Relaxed structures: Cmcm V2B3(010) on C2/m TiO(20-1)

3 cells of V2B3(010) on 1 of TiO(20-1), with [101] along [010]; the film is strained by −0.8% and −2.9% in the plane and +0.8% along its normal. The learned potential PET-MAD placed the film on the substrate, for up to three pairs of terminations. DFT then relaxed up to 6 Å on each side of the interface, with the rest of the substrate held and the rest of the film rigid, and the same atoms of each slab alone.

The interface (36 B, 15 O, 15 Ti and 24 V atoms), relaxed in r2SCAN+rVV10:
90
Lattice="4.1283 0 0 2.0641 6.2722 0 0 0 43.2" pbc="T T F"
O 4.122 0.028 7.205
O 2.061 1.86 7.215
O 4.119 4.126 7.234
Ti 4.122 2.164 7.346
Ti 4.124 6.035 7.31
Ti 2.06 2.054 9.274
Ti 4.126 4.051 9.277
Ti 2.061 6.241 9.291
O 4.125 6.194 9.279
O 2.061 4.139 9.364
Ti 4.125 1.941 11.24
O 2.061 2.069 11.355
O 4.128 4.072 11.362
O 2.058 6.206 11.363
Ti 2.064 4.197 11.472
O 4.128 2.017 13.342
Ti 2.064 2.096 13.416
Ti 4.127 4.128 13.398
Ti 2.064 6.172 13.385
O 4.128 6.247 13.486
Ti 2.063 4.036 15.245
O 2.064 2.063 15.459
O 4.128 4.268 15.47
O 2.063 6.143 15.473
Ti 2.064 0.098 15.606
O 4.13 2.089 17.385
O 2.064 4.174 17.356
Ti 4.129 0.035 17.561
Ti 2.066 2.093 17.559
Ti 4.129 4.146 17.588
V 4.131 6.266 19.311
V 4.13 2.081 19.397
V 2.067 4.176 19.386
B 2.068 2.082 20.002
B 4.128 4.174 20.002
B 2.067 6.265 20.004
B 1.04 1.033 20.952
B 3.097 3.128 20.964
B 5.159 5.221 20.95
V 3.098 1.035 21.822
V 1.034 3.127 21.827
V 3.098 5.217 21.82
B 1.036 1.034 22.689
B 3.098 3.126 22.694
B 5.161 5.218 22.688
B 2.066 2.08 23.562
B 4.131 4.173 23.562
B 2.066 6.262 23.561
V 4.13 2.081 24.43
V 2.066 4.172 24.43
V 4.13 6.262 24.43
B 2.066 2.081 25.296
B 4.13 4.172 25.296
B 2.066 6.262 25.296
B 1.033 1.036 26.239
B 3.098 3.127 26.239
B 5.162 5.218 26.239
V 3.098 1.035 26.924
V 1.034 3.126 26.924
V 3.098 5.217 26.924
V 1.033 1.036 28.566
V 3.097 3.126 28.566
V 5.162 5.217 28.566
B 3.098 1.036 29.25
B 1.034 3.126 29.25
B 3.098 5.217 29.25
B 4.13 2.081 30.193
B 2.066 4.171 30.193
B 4.13 6.262 30.193
V 2.066 2.081 31.059
V 4.13 4.171 31.059
V 2.066 6.262 31.059
B 4.13 2.081 31.925
B 2.066 4.172 31.925
B 4.13 6.263 31.925
B 3.098 1.036 32.79
B 1.034 3.126 32.79
B 3.098 5.217 32.79
V 1.034 1.036 33.618
V 3.098 3.127 33.618
V 5.162 5.218 33.618
B 3.098 1.035 34.53
B 1.034 3.126 34.53
B 3.098 5.217 34.53
B 4.131 2.08 35.499
B 2.067 4.171 35.499
B 4.131 6.261 35.499
V 2.067 2.081 36.039
V 4.131 4.172 36.039
V 2.067 6.263 36.039

The slab of C2/m TiO(20-1) alone (15 O and 15 Ti atoms), relaxed in r2SCAN+rVV10:
30
Lattice="4.1283 0 0 2.0641 6.2722 0 0 0 24" pbc="T T F"
O 4.122 0.028 6.7
O 2.061 1.86 6.711
O 4.119 4.126 6.73
Ti 4.122 2.164 6.841
Ti 4.124 6.035 6.806
Ti 2.06 2.054 8.77
Ti 4.126 4.051 8.773
Ti 2.061 6.241 8.787
O 4.125 6.194 8.775
O 2.061 4.139 8.86
Ti 4.125 1.941 10.736
O 2.061 2.069 10.851
O 4.128 4.072 10.857
O 2.058 6.206 10.859
Ti 2.064 4.197 10.967
O 4.128 2.025 12.842
Ti 2.064 2.102 12.911
Ti 4.128 4.126 12.892
Ti 2.062 6.175 12.86
O 4.126 6.236 12.969
O 2.064 2.081 14.928
O 4.127 4.191 14.928
O 2.062 6.204 14.898
Ti 2.063 0.069 15.1
Ti 2.063 4.094 15.057
Ti 4.127 0.04 16.899
Ti 2.063 2.097 16.863
Ti 4.128 4.17 16.911
O 2.062 4.235 17.24
O 4.127 2.057 17.289

The strained slab of Cmcm V2B3(010) alone (36 B and 24 V atoms), relaxed in r2SCAN+rVV10:
60
Lattice="4.1283 0 0 2.0641 6.2722 0 0 0 30.24" pbc="T T F"
V 4.133 2.052 6.761
V 2.069 4.143 6.761
V 4.133 6.234 6.761
B 2.069 2.052 7.37
B 4.133 4.143 7.37
B 2.069 6.234 7.37
B 1.037 1.007 8.306
B 3.101 3.098 8.306
B 5.165 5.188 8.306
V 3.101 1.007 9.2
V 1.036 3.098 9.2
V 3.101 5.189 9.2
B 1.037 1.007 10.059
B 3.101 3.098 10.059
B 5.165 5.189 10.059
B 2.069 2.052 10.933
B 4.133 4.143 10.933
B 2.069 6.234 10.933
V 4.133 2.052 11.802
V 2.069 4.143 11.802
V 4.133 6.234 11.802
B 2.068 2.053 12.669
B 4.133 4.143 12.669
B 2.068 6.234 12.669
B 1.036 1.008 13.611
B 3.1 3.098 13.611
B 5.164 5.189 13.611
V 3.101 1.007 14.296
V 1.036 3.098 14.296
V 3.1 5.188 14.296
V 1.036 1.007 15.938
V 3.1 3.098 15.938
V 5.164 5.189 15.938
B 3.1 1.007 16.622
B 1.036 3.098 16.622
B 3.1 5.189 16.622
B 4.132 2.052 17.565
B 2.068 4.143 17.565
B 4.132 6.234 17.565
V 2.068 2.052 18.432
V 4.132 4.143 18.432
V 2.068 6.234 18.432
B 4.132 2.053 19.297
B 2.068 4.144 19.297
B 4.132 6.234 19.297
B 3.1 1.007 20.163
B 1.036 3.098 20.163
B 3.1 5.188 20.163
V 1.036 1.008 20.991
V 3.101 3.098 20.991
V 5.165 5.189 20.991
B 3.101 1.006 21.902
B 1.036 3.097 21.902
B 3.101 5.188 21.902
B 4.134 2.051 22.871
B 2.07 4.142 22.871
B 4.134 6.233 22.871
V 2.069 2.053 23.412
V 4.133 4.143 23.412
V 2.069 6.234 23.412

The interface (36 B, 15 O, 15 Ti and 24 V atoms), relaxed in r2SCAN+rVV10:
90
Lattice="4.1283 0 0 2.0641 6.2722 0 0 0 43.2" pbc="T T F"
O 4.12 1.949 7.068
O 2.057 4.112 7.051
Ti 2.053 2.026 7.397
Ti 2.052 6.131 7.379
Ti 4.121 4.067 7.457
Ti 4.128 2.046 9.3
Ti 4.124 6.106 9.251
O 2.064 1.974 9.395
O 4.118 4.082 9.39
O 2.059 6.196 9.39
Ti 2.058 1.984 11.435
Ti 4.129 4.036 11.415
Ti 2.066 6.209 11.449
O 4.129 6.154 11.384
O 2.063 4.091 11.505
Ti 4.128 1.908 13.362
O 2.063 2.067 13.476
O 4.127 4.041 13.458
O 2.063 6.195 13.476
Ti 2.063 4.205 13.628
O 4.13 2.031 15.476
Ti 2.064 2.121 15.536
Ti 4.127 4.125 15.492
Ti 2.06 6.185 15.482
O 4.125 6.23 15.653
O 4.13 4.232 17.538
O 2.062 6.099 17.524
O 2.063 2.032 17.55
Ti 2.063 0.051 17.808
Ti 2.064 4.008 17.752
V 2.064 2.023 19.528
V 4.128 4.127 19.538
V 2.065 6.205 19.532
B 2.065 4.111 20.14
B 4.127 2.028 20.191
B 4.129 6.212 20.163
B 3.097 0.981 21.125
B 1.034 3.074 21.119
B 3.094 5.16 21.112
V 1.036 0.98 21.988
V 3.093 3.073 21.989
V 5.159 5.162 21.98
B 3.095 0.98 22.859
B 1.034 3.072 22.856
B 3.095 5.161 22.852
B 4.129 2.026 23.727
B 2.063 4.118 23.728
B 4.129 6.204 23.727
V 2.064 2.025 24.596
V 4.129 4.116 24.596
V 2.064 6.207 24.596
B 4.128 2.025 25.462
B 2.064 4.116 25.462
B 4.128 6.207 25.462
B 3.096 0.98 26.404
B 1.032 3.071 26.404
B 3.096 5.162 26.404
V 1.032 0.98 27.089
V 3.096 3.07 27.089
V 5.16 5.161 27.089
V 3.096 0.98 28.731
V 1.032 3.071 28.731
V 3.096 5.162 28.731
B 1.032 0.98 29.415
B 3.096 3.071 29.415
B 5.16 5.161 29.415
B 2.064 2.025 30.358
B 4.128 4.116 30.358
B 2.064 6.207 30.358
V 4.128 2.025 31.225
V 2.064 4.116 31.225
V 4.128 6.206 31.225
B 2.064 2.026 32.09
B 4.128 4.116 32.09
B 2.064 6.207 32.09
B 1.032 0.98 32.956
B 3.096 3.071 32.956
B 5.16 5.161 32.956
V 3.096 0.98 33.784
V 1.032 3.071 33.784
V 3.096 5.162 33.784
B 1.032 0.979 34.695
B 3.096 3.07 34.695
B 5.161 5.161 34.695
B 2.065 2.024 35.664
B 4.13 4.115 35.664
B 2.065 6.206 35.664
V 4.129 2.026 36.205
V 2.065 4.116 36.205
V 4.129 6.207 36.205

The slab of C2/m TiO(20-1) alone (15 O and 15 Ti atoms), relaxed in r2SCAN+rVV10:
30
Lattice="4.1283 0 0 2.0641 6.2722 0 0 0 24" pbc="T T F"
O 4.12 1.949 6.725
O 2.057 4.112 6.707
Ti 2.052 6.131 7.036
Ti 2.053 2.026 7.054
Ti 4.121 4.067 7.114
Ti 4.124 6.106 8.908
Ti 4.128 2.046 8.957
O 4.118 4.082 9.047
O 2.059 6.196 9.047
O 2.064 1.974 9.052
O 4.129 6.154 11.041
Ti 2.058 1.984 11.092
Ti 4.129 4.036 11.072
Ti 2.066 6.209 11.106
O 2.063 4.091 11.162
Ti 4.127 1.885 12.972
O 2.063 2.114 13.135
O 4.127 4.016 13.138
O 2.063 6.194 13.144
Ti 2.063 4.218 13.277
O 4.128 2.028 15.095
Ti 2.063 2.147 15.232
Ti 4.128 4.128 15.203
Ti 2.063 6.19 15.225
O 4.128 6.266 15.197
Ti 2.063 4.011 17.115
Ti 2.064 0.16 17.183
O 2.063 2.067 17.278
O 4.127 4.353 17.28
O 2.063 6.128 17.3
